Relaxed structures: R3m NiS(11-20) on P-3m1 MgCl2(0001)

6 cells of NiS(11-20) on 9 of MgCl2(0001), with [0001] along [1-100]; the film is strained by +0.4% and −0.8% in the plane and +0.3% along its normal. The learned potential PET-MAD placed the film on the substrate, for up to three pairs of terminations. DFT then relaxed up to 6 Å on each side of the interface, with the rest of the substrate held and the rest of the film rigid, and the same atoms of each slab alone.

The interface (72 Cl, 36 Mg, 54 Ni and 54 S atoms), relaxed in r2SCAN+rVV10:
216
Lattice="0 6.261 0 -16.2664 -3.1305 0 0 0 50.4" pbc="T T F"
Cl -14.463 -2.091 7.008
Cl -12.655 1.04 7.008
Cl -9.04 1.04 7.008
Cl -5.426 1.04 7.008
Cl -1.811 1.04 7.008
Cl -10.848 4.17 7.008
Cl -7.233 4.17 7.008
Cl -3.618 4.17 7.008
Cl -0.004 4.17 7.008
Mg -14.466 -0.005 8.386
Mg -10.851 -0.005 8.386
Mg -7.236 -0.005 8.386
Mg -3.621 -0.005 8.386
Mg -12.658 3.126 8.386
Mg -9.043 3.126 8.386
Mg -5.429 3.126 8.386
Mg -1.814 3.126 8.386
Mg -0.006 6.256 8.386
Cl -12.657 -1.048 9.751
Cl -9.042 -1.048 9.751
Cl -14.464 2.082 9.751
Cl -10.849 2.082 9.751
Cl -7.234 2.082 9.751
Cl -3.62 2.082 9.751
Cl -0.005 2.082 9.751
Cl -5.427 5.213 9.751
Cl -1.812 5.213 9.751
Cl -14.459 -2.087 12.844
Cl -10.844 -2.087 12.844
Cl -12.652 1.044 12.844
Cl -9.037 1.043 12.844
Cl -5.422 1.044 12.844
Cl -1.807 1.044 12.844
Cl -7.229 4.174 12.844
Cl -3.615 4.174 12.844
Cl 0 4.174 12.844
Mg -14.459 0 14.21
Mg -10.844 0 14.21
Mg -7.229 0 14.21
Mg -3.615 0 14.21
Mg 0 0 14.21
Mg -12.652 3.13 14.21
Mg -9.037 3.131 14.21
Mg -5.422 3.131 14.21
Mg -1.807 3.131 14.21
Cl -12.652 -1.043 15.576
Cl -9.037 -1.044 15.576
Cl -5.422 -1.043 15.576
Cl -14.459 2.087 15.576
Cl -10.844 2.087 15.576
Cl -7.229 2.087 15.576
Cl -3.615 2.087 15.576
Cl 0 2.087 15.576
Cl -1.807 5.218 15.576
Cl -14.459 -2.087 18.689
Cl -10.844 -2.087 18.689
Cl -12.652 1.044 18.689
Cl -9.037 1.043 18.689
Cl -5.422 1.044 18.689
Cl -1.807 1.044 18.689
Cl -7.229 4.174 18.689
Cl -3.615 4.174 18.689
Cl 0 4.174 18.689
Mg -14.459 0 20.055
Mg -10.844 0 20.055
Mg -7.229 0 20.055
Mg -3.615 0 20.055
Mg 0 0 20.055
Mg -12.652 3.13 20.055
Mg -9.037 3.131 20.055
Mg -5.422 3.131 20.055
Mg -1.807 3.131 20.055
Cl -12.652 -1.043 21.421
Cl -9.037 -1.044 21.421
Cl -5.422 -1.043 21.421
Cl -14.459 2.087 21.421
Cl -10.844 2.087 21.421
Cl -7.229 2.087 21.421
Cl -3.615 2.087 21.421
Cl 0 2.087 21.421
Cl -1.807 5.218 21.421
Cl -10.834 -2.054 24.545
Cl -14.426 -2.044 24.544
Cl -16.224 1.073 24.521
Cl -9.034 1.091 24.527
Cl -5.412 1.07 24.474
Cl -1.764 1.068 24.493
Cl -7.225 4.211 24.491
Cl -3.583 4.213 24.474
Cl -12.626 1.078 24.553
Mg -3.59 0.025 25.848
Mg -5.404 3.17 25.83
Mg -16.246 -3.096 25.895
Mg -14.436 0.029 25.93
Mg -10.829 0.037 25.916
Mg -7.204 0.044 25.863
Mg -12.631 3.172 25.924
Mg -9.011 3.17 25.9
Mg -1.776 3.164 25.86
Cl -8.999 -0.995 27.243
Cl -5.404 -1.012 27.225
Cl -7.184 2.136 27.247
Cl -3.602 2.116 27.171
Cl -1.789 5.243 27.249
Cl -16.263 -1.012 27.28
Cl -12.621 -1.006 27.314
Cl -14.443 2.125 27.265
Cl -10.819 2.13 27.306
S -8.723 0.913 30.259
S -14.584 -2.492 30.405
S -14.585 0.637 30.444
S -3.686 2.281 30.446
S -3.739 5.472 30.406
S -9.31 4.045 30.468
Ni -10.314 2.176 30.714
Ni -5.101 3.853 30.86
Ni -10.175 -0.353 31.103
Ni -15.9 2.23 31.098
Ni -4.959 0.755 31.349
Ni -15.735 -0.925 31.379
S -6.388 -0.895 31.655
S -6.393 2.393 31.842
S -1.063 0.695 32.002
S -1.047 3.861 32.014
S -11.973 -1.031 32.1
S -11.932 2.084 32.066
Ni -8.389 1.656 32.323
Ni -13.558 -2.6 32.374
Ni -13.572 0.564 32.438
Ni -2.738 2.406 32.428
Ni -8.324 4.52 32.377
Ni -2.819 5.572 32.402
S -9.276 0.053 33.543
Ni -6.038 4.158 33.46
S -14.708 -1 33.627
S -3.893 0.932 33.636
S -14.706 2.127 33.626
S -3.864 4.043 33.607
Ni -11.467 0.482 33.717
Ni -0.598 2.423 33.72
Ni -11.48 3.601 33.705
Ni -0.636 5.508 33.679
Ni -6.004 1.428 33.756
S -9.315 3.188 33.769
Ni -13.626 0.477 34.92
Ni -8.207 1.491 34.874
Ni -2.78 2.443 34.899
Ni -13.625 3.591 34.897
Ni -8.144 4.67 34.863
Ni -2.814 5.551 34.891
S -1.147 0.972 35.249
S -11.991 -1.025 35.263
S -6.608 0.022 35.261
S -11.992 2.094 35.262
S -6.614 3.121 35.267
S -1.152 4.101 35.256
S -14.711 -0.025 36.795
S -9.289 1.018 36.795
S -3.867 2.062 36.795
S -14.711 3.105 36.795
S -9.289 4.149 36.795
S -3.867 5.192 36.795
Ni -10.908 -0.604 37.142
Ni -5.486 0.439 37.142
Ni -0.063 1.483 37.142
Ni -10.908 2.526 37.142
Ni -5.486 3.57 37.142
Ni -0.063 4.613 37.142
S -12.016 -2.095 38.394
Ni -14.192 -1.667 38.394
S -6.594 -1.051 38.394
Ni -8.77 -0.623 38.394
S -1.172 -0.008 38.394
Ni -3.348 0.42 38.394
S -12.016 1.036 38.394
Ni -14.192 1.463 38.394
S -6.594 2.079 38.394
Ni -8.77 2.507 38.394
S -1.172 3.123 38.394
Ni -3.348 3.55 38.394
Ni -10.909 -0.577 39.628
Ni -5.487 0.466 39.628
Ni -0.065 1.51 39.628
Ni -10.909 2.553 39.628
Ni -5.487 3.597 39.628
Ni -0.065 4.64 39.628
S -14.679 -0.102 39.963
S -9.257 0.942 39.963
S -3.835 1.985 39.963
S -14.679 3.029 39.963
S -9.257 4.072 39.963
S -3.835 5.116 39.963
S -11.832 -0.611 41.649
S -6.409 0.433 41.649
S -0.987 1.476 41.649
S -11.832 2.52 41.649
S -6.409 3.563 41.649
S -0.987 4.607 41.649
Ni -13.88 -0.225 41.983
Ni -8.458 0.819 41.983
Ni -3.036 1.862 41.983
Ni -13.88 2.906 41.983
Ni -8.458 3.949 41.983
Ni -3.036 4.993 41.983
Ni -16.168 -0.109 42.618
Ni -10.746 0.934 42.618
Ni -5.324 1.978 42.618
Ni -16.168 3.021 42.618
Ni -10.746 4.065 42.618
Ni -5.324 5.109 42.618
S -14.729 -1.709 43.374
S -9.306 -0.666 43.374
S -3.884 0.378 43.374
S -14.729 1.421 43.374
S -9.306 2.465 43.374
S -3.884 3.508 43.374

The strained slab of R3m NiS(11-20) alone (54 Ni and 54 S atoms), relaxed in r2SCAN+rVV10:
108
Lattice="0 6.261 0 -16.2664 -3.1305 0 0 0 26.88" pbc="T T F"
S -8.944 0.4 6.515
S -9.349 3.526 7.183
S -14.469 -2.584 7.354
S -14.473 0.539 7.399
S -3.743 2.161 7.366
S -3.833 5.291 7.365
Ni -10.255 -0.865 7.606
Ni -10.239 1.634 7.617
Ni -5.224 3.649 7.791
Ni -15.645 -1.025 8.295
Ni -4.98 0.631 8.294
Ni -15.652 2.136 8.268
S -6.435 -0.995 8.65
Ni -8.294 0.311 8.566
S -6.685 2.121 8.777
S -1.037 0.641 8.925
S -1.001 3.779 8.931
Ni -8.147 3.887 8.948
S -11.797 -1.151 9.042
S -11.782 1.955 9.05
Ni -2.746 2.321 9.338
Ni -13.437 3.593 9.317
Ni -2.787 5.428 9.312
Ni -13.441 0.464 9.376
Ni -6.022 3.941 10.308
S -14.645 -1.063 10.541
S -3.894 0.829 10.518
S -14.648 2.063 10.529
S -3.856 3.933 10.539
S -9.122 0.101 10.606
Ni -0.576 2.332 10.625
Ni -0.6 5.454 10.61
Ni -11.34 0.399 10.664
S -9.232 3.221 10.702
Ni -11.386 3.545 10.65
Ni -5.953 1.46 10.786
Ni -8.069 4.703 11.744
Ni -13.562 0.399 11.849
Ni -2.766 2.352 11.816
Ni -13.571 3.533 11.825
Ni -2.792 5.472 11.807
Ni -8.148 1.581 11.852
S -11.924 -1.077 12.202
S -6.611 0.064 12.248
S -1.118 0.903 12.176
S -11.943 2.04 12.207
S -6.597 3.135 12.238
S -1.111 4.037 12.178
S -14.668 -0.075 13.739
S -9.246 0.969 13.739
S -3.824 2.012 13.739
S -14.668 3.055 13.739
S -9.246 4.099 13.739
S -3.824 5.143 13.739
Ni -10.865 -0.654 14.086
Ni -5.443 0.39 14.086
Ni -0.021 1.433 14.086
Ni -10.865 2.477 14.086
Ni -5.443 3.52 14.086
Ni -0.021 4.564 14.086
S -11.974 -2.144 15.339
Ni -14.15 -1.716 15.338
S -6.551 -1.101 15.339
Ni -8.727 -0.673 15.338
S -1.129 -0.058 15.339
Ni -3.305 0.37 15.338
S -11.974 0.986 15.339
Ni -14.15 1.414 15.338
S -6.551 2.03 15.339
Ni -8.727 2.457 15.338
S -1.129 3.073 15.339
Ni -3.305 3.501 15.338
Ni -10.866 -0.627 16.573
Ni -5.444 0.417 16.573
Ni -0.022 1.46 16.573
Ni -10.866 2.504 16.573
Ni -5.444 3.547 16.573
Ni -0.022 4.591 16.573
S -14.636 -0.151 16.907
S -9.214 0.892 16.907
S -3.792 1.936 16.907
S -14.636 2.979 16.907
S -9.214 4.023 16.907
S -3.792 5.066 16.907
S -11.789 -0.66 18.593
S -6.367 0.383 18.593
S -0.945 1.427 18.593
S -11.789 2.47 18.593
S -6.367 3.514 18.593
S -0.945 4.557 18.593
Ni -13.838 -0.274 18.927
Ni -8.416 0.769 18.927
Ni -2.993 1.813 18.927
Ni -13.838 2.856 18.927
Ni -8.416 3.9 18.927
Ni -2.993 4.943 18.927
Ni -16.125 -0.159 19.562
Ni -10.703 0.885 19.562
Ni -5.281 1.928 19.562
Ni -16.125 2.972 19.562
Ni -10.703 4.015 19.562
Ni -5.281 5.059 19.562
S -14.686 -1.759 20.319
S -9.264 -0.716 20.319
S -3.842 0.328 20.319
S -14.686 1.372 20.319
S -9.264 2.415 20.319
S -3.842 3.458 20.319

The interface (72 Cl, 36 Mg, 54 Ni and 54 S atoms), relaxed in r2SCAN+rVV10:
216
Lattice="0 6.261 0 -16.2664 -3.1305 0 0 0 50.4" pbc="T T F"
Cl -14.463 -2.091 7.013
Cl -12.655 1.04 7.013
Cl -9.04 1.04 7.013
Cl -5.426 1.04 7.013
Cl -1.811 1.04 7.013
Cl -10.848 4.17 7.013
Cl -7.233 4.17 7.013
Cl -3.618 4.17 7.013
Cl -0.004 4.17 7.013
Mg -14.466 -0.005 8.391
Mg -10.851 -0.005 8.391
Mg -7.236 -0.005 8.391
Mg -3.621 -0.005 8.391
Mg -12.658 3.126 8.391
Mg -9.043 3.126 8.391
Mg -5.429 3.126 8.391
Mg -1.814 3.126 8.391
Mg -0.006 6.256 8.391
Cl -12.657 -1.048 9.756
Cl -9.042 -1.048 9.756
Cl -14.464 2.082 9.756
Cl -10.849 2.082 9.756
Cl -7.234 2.082 9.756
Cl -3.62 2.082 9.756
Cl -0.005 2.082 9.756
Cl -5.427 5.213 9.756
Cl -1.812 5.213 9.756
Cl -14.459 -2.087 12.849
Cl -10.844 -2.087 12.849
Cl -12.652 1.044 12.849
Cl -9.037 1.043 12.849
Cl -5.422 1.044 12.849
Cl -1.807 1.044 12.849
Cl -7.229 4.174 12.849
Cl -3.615 4.174 12.849
Cl 0 4.174 12.849
Mg -14.459 0 14.215
Mg -10.844 0 14.215
Mg -7.229 0 14.215
Mg -3.615 0 14.215
Mg 0 0 14.215
Mg -12.652 3.13 14.215
Mg -9.037 3.131 14.215
Mg -5.422 3.131 14.215
Mg -1.807 3.131 14.215
Cl -12.652 -1.043 15.581
Cl -9.037 -1.044 15.581
Cl -5.422 -1.043 15.581
Cl -14.459 2.087 15.581
Cl -10.844 2.087 15.581
Cl -7.229 2.087 15.581
Cl -3.615 2.087 15.581
Cl 0 2.087 15.581
Cl -1.807 5.218 15.581
Cl -14.459 -2.087 18.694
Cl -10.844 -2.087 18.694
Cl -12.652 1.044 18.694
Cl -9.037 1.043 18.694
Cl -5.422 1.044 18.694
Cl -1.807 1.044 18.694
Cl -7.229 4.174 18.694
Cl -3.615 4.174 18.694
Cl 0 4.174 18.694
Mg -14.459 0 20.06
Mg -10.844 0 20.06
Mg -7.229 0 20.06
Mg -3.615 0 20.06
Mg 0 0 20.06
Mg -12.652 3.13 20.06
Mg -9.037 3.131 20.06
Mg -5.422 3.131 20.06
Mg -1.807 3.131 20.06
Cl -12.652 -1.043 21.426
Cl -9.037 -1.044 21.426
Cl -5.422 -1.043 21.426
Cl -14.459 2.087 21.426
Cl -10.844 2.087 21.426
Cl -7.229 2.087 21.426
Cl -3.615 2.087 21.426
Cl 0 2.087 21.426
Cl -1.807 5.218 21.426
Cl -14.441 -2.094 24.533
Cl -10.84 -2.072 24.515
Cl -16.239 1.041 24.53
Cl -9.036 1.041 24.49
Cl -5.396 1.041 24.482
Cl -1.78 1.04 24.515
Cl -12.642 1.062 24.533
Cl -7.218 4.184 24.48
Cl -3.586 4.153 24.491
Mg -9.027 3.142 25.849
Mg -14.444 0.003 25.899
Mg -10.823 0.016 25.892
Mg -7.214 -0.002 25.851
Mg -3.599 -0.008 25.855
Mg -16.244 3.126 25.906
Mg -12.633 3.137 25.913
Mg -5.4 3.129 25.851
Mg -1.789 3.114 25.893
Cl -7.222 2.091 27.187
Cl -5.395 5.213 27.216
Cl -1.808 5.199 27.229
Cl -16.242 -1.055 27.271
Cl -12.636 -1.021 27.251
Cl -9.013 -1.037 27.259
Cl -14.443 2.091 27.306
Cl -10.803 2.107 27.261
Cl -3.609 2.071 27.263
S -6.816 -1.077 30.43
S -1.368 0.018 30.434
S -12.225 0.965 30.425
S -1.402 3.156 30.405
S -12.188 -2.177 30.454
S -6.76 2.041 30.475
Ni -13.719 -0.567 30.948
Ni -8.307 0.532 30.943
Ni -2.877 1.62 30.944
Ni -13.728 2.579 30.928
Ni -2.882 4.758 30.945
Ni -8.298 3.644 30.956
S -4.042 0.091 31.942
S -4.038 3.221 31.942
S -14.876 -2.085 31.982
S -9.459 -1.003 31.954
S -14.882 1.052 31.95
S -9.461 2.121 31.975
Ni -11.625 -0.709 32.14
Ni -6.209 0.361 32.138
Ni -11.631 2.421 32.127
Ni -0.782 4.511 32.14
Ni -0.776 1.378 32.15
Ni -6.202 3.49 32.152
Ni -13.713 -0.742 33.417
Ni -8.297 0.312 33.413
Ni -2.861 1.343 33.421
Ni -13.724 2.387 33.402
Ni -8.292 3.446 33.422
Ni -2.86 4.468 33.423
S -12.109 -2.247 33.691
S -6.681 -1.186 33.694
S -1.266 -0.179 33.696
S -12.111 0.887 33.691
S -6.689 1.941 33.698
S -1.255 2.954 33.691
S -14.831 -1.228 35.266
S -9.412 -0.183 35.263
S -3.987 0.858 35.264
S -14.833 1.902 35.261
S -9.41 2.948 35.266
S -3.987 3.988 35.265
Ni -11.036 -1.807 35.607
Ni -5.614 -0.764 35.607
Ni -0.192 0.28 35.607
Ni -11.036 1.323 35.607
Ni -5.614 2.367 35.607
Ni -0.192 3.41 35.607
S -12.145 -0.168 36.86
Ni -14.321 0.26 36.859
S -6.723 0.876 36.86
Ni -8.899 1.304 36.859
S -1.301 1.919 36.86
Ni -3.477 2.347 36.859
S -12.145 2.963 36.86
Ni -14.321 3.391 36.859
S -6.723 4.006 36.86
Ni -8.899 4.434 36.859
S -1.301 5.05 36.86
Ni -3.477 5.478 36.859
Ni -11.036 -1.808 38.114
Ni -5.614 -0.764 38.114
Ni -0.192 0.279 38.114
Ni -11.036 1.323 38.114
Ni -5.614 2.366 38.114
Ni -0.192 3.41 38.114
S -14.837 -1.228 38.457
S -9.415 -0.184 38.457
S -3.993 0.859 38.457
S -14.837 1.903 38.457
S -9.415 2.946 38.457
S -3.993 3.99 38.457
S -12.091 -2.232 40.044
S -6.668 -1.188 40.044
S -1.246 -0.145 40.044
S -12.091 0.899 40.044
S -6.668 1.942 40.044
S -1.246 2.986 40.044
Ni -13.691 -0.782 40.254
Ni -8.269 0.262 40.254
Ni -2.847 1.305 40.254
Ni -13.691 2.349 40.254
Ni -8.269 3.392 40.254
Ni -2.847 4.436 40.254
Ni -11.668 -0.629 41.598
Ni -6.246 0.414 41.598
Ni -0.824 1.458 41.598
Ni -11.668 2.501 41.598
Ni -6.246 3.545 41.598
Ni -0.824 4.588 41.598
S -14.954 -1.729 41.842
S -9.532 -0.685 41.842
S -4.11 0.358 41.842
S -14.954 1.402 41.842
S -9.532 2.445 41.842
S -4.11 3.489 41.842
Ni -13.788 -0.171 42.743
Ni -8.366 0.872 42.743
Ni -2.944 1.916 42.743
Ni -13.788 2.959 42.743
Ni -8.366 4.003 42.743
Ni -2.944 5.046 42.743
S -12.387 -1.76 43.399
S -6.965 -0.716 43.399
S -1.543 0.327 43.399
S -12.387 1.371 43.399
S -6.965 2.414 43.399
S -1.543 3.458 43.399

The strained slab of R3m NiS(11-20) alone (54 Ni and 54 S atoms), relaxed in r2SCAN+rVV10:
108
Lattice="0 6.261 0 -16.2664 -3.1305 0 0 0 26.88" pbc="T T F"
S -12.331 -1.721 6.92
S -12.328 1.409 6.923
S -6.837 -0.913 7.007
S -1.426 0.172 7.006
S -6.838 2.218 7.006
S -1.424 3.302 7.008
Ni -13.731 -0.138 7.556
Ni -8.313 0.685 7.558
Ni -2.903 1.765 7.561
Ni -13.729 2.992 7.557
Ni -8.313 3.815 7.557
Ni -2.902 4.896 7.563
S -14.911 -1.694 8.47
S -9.478 -0.858 8.528
S -4.055 0.22 8.546
S -14.91 1.436 8.473
S -9.477 2.273 8.53
S -4.055 3.349 8.546
Ni -0.797 1.529 8.74
Ni -0.797 4.659 8.742
Ni -11.629 -0.67 8.774
Ni -6.214 0.41 8.759
Ni -11.627 2.46 8.776
Ni -6.214 3.541 8.758
Ni -8.276 0.332 10.042
Ni -2.85 1.433 10.041
Ni -8.276 3.468 10.041
Ni -2.851 4.554 10.043
Ni -13.675 -0.737 10.062
Ni -13.674 2.394 10.063
S -12.093 -2.261 10.306
S -6.679 -1.175 10.305
S -1.249 -0.07 10.297
S -12.094 0.869 10.307
S -6.681 1.955 10.305
S -1.245 3.059 10.297
S -14.82 -1.212 11.88
S -9.399 -0.163 11.878
S -3.973 0.889 11.876
S -14.82 1.919 11.88
S -9.398 2.968 11.878
S -3.973 4.018 11.877
Ni -11.022 -1.787 12.22
Ni -5.599 -0.744 12.22
Ni -0.177 0.3 12.22
Ni -11.022 1.343 12.22
Ni -5.599 2.387 12.22
Ni -0.177 3.43 12.22
S -12.13 -0.147 13.473
Ni -14.306 0.28 13.472
S -6.708 0.896 13.473
Ni -8.884 1.324 13.472
S -1.286 1.94 13.473
Ni -3.462 2.368 13.472
S -12.13 2.983 13.473
Ni -14.306 3.411 13.472
S -6.708 4.027 13.473
Ni -8.884 4.455 13.472
S -1.286 5.07 13.473
Ni -3.462 5.498 13.472
Ni -11.022 -1.787 14.727
Ni -5.6 -0.744 14.727
Ni -0.177 0.299 14.727
Ni -11.022 1.343 14.727
Ni -5.6 2.386 14.727
Ni -0.177 3.43 14.727
S -14.822 -1.207 15.07
S -9.4 -0.164 15.07
S -3.978 0.88 15.07
S -14.822 1.923 15.07
S -9.4 2.966 15.07
S -3.978 4.01 15.07
S -12.076 -2.212 16.657
S -6.654 -1.168 16.657
S -1.232 -0.125 16.657
S -12.076 0.919 16.657
S -6.654 1.962 16.657
S -1.232 3.006 16.657
Ni -13.677 -0.762 16.867
Ni -8.254 0.282 16.867
Ni -2.832 1.325 16.867
Ni -13.677 2.369 16.867
Ni -8.254 3.412 16.867
Ni -2.832 4.456 16.867
Ni -11.653 -0.609 18.211
Ni -6.231 0.434 18.211
Ni -0.809 1.478 18.211
Ni -11.653 2.521 18.211
Ni -6.231 3.565 18.211
Ni -0.809 4.608 18.211
S -14.94 -1.709 18.455
S -9.517 -0.665 18.455
S -4.095 0.378 18.455
S -14.94 1.422 18.455
S -9.517 2.465 18.455
S -4.095 3.509 18.455
Ni -13.774 -0.151 19.356
Ni -8.351 0.892 19.356
Ni -2.929 1.936 19.356
Ni -13.774 2.979 19.356
Ni -8.351 4.023 19.356
Ni -2.929 5.066 19.356
S -12.372 -1.74 20.012
S -6.95 -0.696 20.012
S -1.528 0.347 20.012
S -12.372 1.391 20.012
S -6.95 2.434 20.012
S -1.528 3.478 20.012

The interface (72 Cl, 36 Mg, 54 Ni and 54 S atoms), relaxed in r2SCAN+rVV10:
216
Lattice="0 6.261 0 -16.2664 -3.1305 0 0 0 50.4" pbc="T T F"
Cl -14.463 -2.091 7.035
Cl -12.655 1.04 7.035
Cl -9.04 1.04 7.035
Cl -5.426 1.04 7.035
Cl -1.811 1.04 7.035
Cl -10.848 4.17 7.035
Cl -7.233 4.17 7.035
Cl -3.618 4.17 7.035
Cl -0.004 4.17 7.035
Mg -14.466 -0.005 8.413
Mg -10.851 -0.005 8.413
Mg -7.236 -0.005 8.413
Mg -3.621 -0.005 8.413
Mg -12.658 3.126 8.413
Mg -9.043 3.126 8.413
Mg -5.429 3.126 8.413
Mg -1.814 3.126 8.413
Mg -0.006 6.256 8.413
Cl -12.657 -1.048 9.778
Cl -9.042 -1.048 9.778
Cl -14.464 2.082 9.778
Cl -10.849 2.082 9.778
Cl -7.234 2.082 9.778
Cl -3.62 2.082 9.778
Cl -0.005 2.082 9.778
Cl -5.427 5.213 9.778
Cl -1.812 5.213 9.778
Cl -14.459 -2.087 12.871
Cl -10.844 -2.087 12.871
Cl -12.652 1.044 12.871
Cl -9.037 1.043 12.871
Cl -5.422 1.044 12.871
Cl -1.807 1.044 12.871
Cl -7.229 4.174 12.871
Cl -3.615 4.174 12.871
Cl 0 4.174 12.871
Mg -14.459 0 14.237
Mg -10.844 0 14.237
Mg -7.229 0 14.237
Mg -3.615 0 14.237
Mg 0 0 14.237
Mg -12.652 3.13 14.237
Mg -9.037 3.131 14.237
Mg -5.422 3.131 14.237
Mg -1.807 3.131 14.237
Cl -12.652 -1.043 15.604
Cl -9.037 -1.044 15.604
Cl -5.422 -1.043 15.604
Cl -14.459 2.087 15.604
Cl -10.844 2.087 15.604
Cl -7.229 2.087 15.604
Cl -3.615 2.087 15.604
Cl 0 2.087 15.604
Cl -1.807 5.218 15.604
Cl -14.459 -2.087 18.716
Cl -10.844 -2.087 18.716
Cl -12.652 1.044 18.716
Cl -9.037 1.043 18.716
Cl -5.422 1.044 18.716
Cl -1.807 1.044 18.716
Cl -7.229 4.174 18.716
Cl -3.615 4.174 18.716
Cl 0 4.174 18.716
Mg -14.459 0 20.082
Mg -10.844 0 20.082
Mg -7.229 0 20.082
Mg -3.615 0 20.082
Mg 0 0 20.082
Mg -12.652 3.13 20.082
Mg -9.037 3.131 20.082
Mg -5.422 3.131 20.082
Mg -1.807 3.131 20.082
Cl -12.652 -1.043 21.448
Cl -9.037 -1.044 21.448
Cl -5.422 -1.043 21.448
Cl -14.459 2.087 21.448
Cl -10.844 2.087 21.448
Cl -7.229 2.087 21.448
Cl -3.615 2.087 21.448
Cl 0 2.087 21.448
Cl -1.807 5.218 21.448
Cl -14.441 -2.093 24.515
Cl -10.82 -2.076 24.539
Cl -16.256 1.047 24.518
Cl -9.012 1.034 24.549
Cl -1.808 1.045 24.529
Cl -12.631 1.053 24.526
Cl -3.618 4.166 24.544
Cl -5.414 1.048 24.562
Cl -7.211 4.177 24.565
Mg -14.442 0.008 25.878
Mg -10.83 0.002 25.914
Mg -7.218 -0.005 25.939
Mg -3.605 0.003 25.911
Mg -16.247 3.127 25.888
Mg -12.643 3.135 25.903
Mg -9.024 3.135 25.909
Mg -5.403 3.129 25.944
Mg -1.798 3.125 25.898
Cl -16.237 -1.045 27.237
Cl -1.799 5.213 27.249
Cl -12.653 -1.036 27.255
Cl -9.028 -1.044 27.326
Cl -5.397 -1.039 27.304
Cl -14.447 2.087 27.284
Cl -10.823 2.095 27.257
Cl -7.23 2.083 27.292
Cl -3.592 2.085 27.317
S -11.622 0.614 30.314
S -11.621 3.764 30.335
S -6.62 3.761 30.326
S -6.407 0.626 30.549
S -0.973 2.209 30.515
S -0.926 5.365 30.542
Ni -7.953 -0.899 31.028
Ni -7.954 2.15 31.038
Ni -10.477 -0.941 31.305
Ni -2.333 0.67 31.348
Ni -10.498 2.192 31.306
Ni -2.297 3.825 31.362
Ni -16.099 -2.47 31.839
Ni -5.715 -1.096 31.782
Ni -16.092 0.501 31.828
Ni -5.714 2.37 31.773
Ni -13.045 0.761 31.926
Ni -13.029 3.428 31.941
S -14.41 -1.075 32.109
S -3.593 2.274 32.051
S -9.138 3.755 32.126
S -3.602 5.379 32.076
S -9.161 0.628 32.164
S -14.737 2.078 32.302
S -1.052 3.992 33.748
S -6.52 -0.976 33.794
S -11.943 0.184 33.756
S -1.023 0.898 33.772
S -6.513 2.184 33.789
S -11.87 3.301 33.808
Ni -13.544 -1.454 34.146
Ni -8.135 0.546 34.149
Ni -2.68 2.439 34.123
Ni -2.67 5.57 34.123
Ni -13.582 1.712 34.17
Ni -8.146 3.678 34.153
S -3.815 0.876 35.291
S -3.814 4.011 35.308
Ni -11.419 -1.427 35.363
S -9.252 -1.086 35.371
S -14.68 -0.052 35.421
Ni -5.99 0.596 35.351
Ni -11.429 1.673 35.354
S -9.252 2.039 35.371
Ni -0.567 2.6 35.41
Ni -5.994 3.723 35.37
Ni -0.569 5.731 35.416
S -14.683 3.1 35.454
Ni -13.565 -1.545 36.638
Ni -2.72 -0.501 36.638
Ni -8.143 0.542 36.638
Ni -13.565 1.586 36.638
Ni -2.72 2.629 36.638
Ni -8.143 3.673 36.638
S -6.521 -1.081 36.981
S -11.943 -0.038 36.981
S -1.099 1.006 36.981
S -6.521 2.049 36.981
S -11.943 3.093 36.981
S -1.099 4.136 36.981
S -14.657 -1.08 38.535
S -3.813 -0.037 38.535
S -9.235 1.007 38.535
S -14.657 2.05 38.535
S -3.813 3.094 38.535
S -9.235 4.137 38.535
Ni -10.848 -0.524 38.884
Ni -0.003 0.519 38.884
Ni -5.425 1.563 38.884
Ni -10.848 2.606 38.884
Ni -0.003 3.65 38.884
Ni -5.425 4.693 38.884
Ni -14.149 -2.502 40.135
S -11.966 -2.203 40.098
Ni -8.726 -0.415 40.135
S -6.543 -0.116 40.098
Ni -14.149 0.629 40.135
S -11.966 0.928 40.098
Ni -3.304 1.672 40.135
S -1.121 1.971 40.098
Ni -8.726 2.715 40.135
S -6.543 3.015 40.098
Ni -3.304 4.803 40.135
S -1.121 5.102 40.098
Ni -10.954 -0.609 41.389
Ni -0.109 0.435 41.389
Ni -5.532 1.478 41.389
Ni -10.954 2.522 41.389
Ni -0.109 3.565 41.389
Ni -5.532 4.609 41.389
S -14.608 -0.859 41.794
S -3.764 0.185 41.794
S -9.186 1.228 41.794
S -14.608 2.272 41.794
S -3.764 3.315 41.794
S -9.186 4.359 41.794
Ni -13.265 -2.373 42.703
Ni -7.843 -0.286 42.703
Ni -13.265 0.757 42.703
Ni -2.421 1.801 42.703
Ni -7.843 2.844 42.703
Ni -2.421 4.931 42.703
S -11.96 -0.781 43.364
S -1.115 0.262 43.364
S -6.538 1.306 43.364
S -11.96 2.349 43.364
S -1.115 3.392 43.364
S -6.538 4.436 43.364
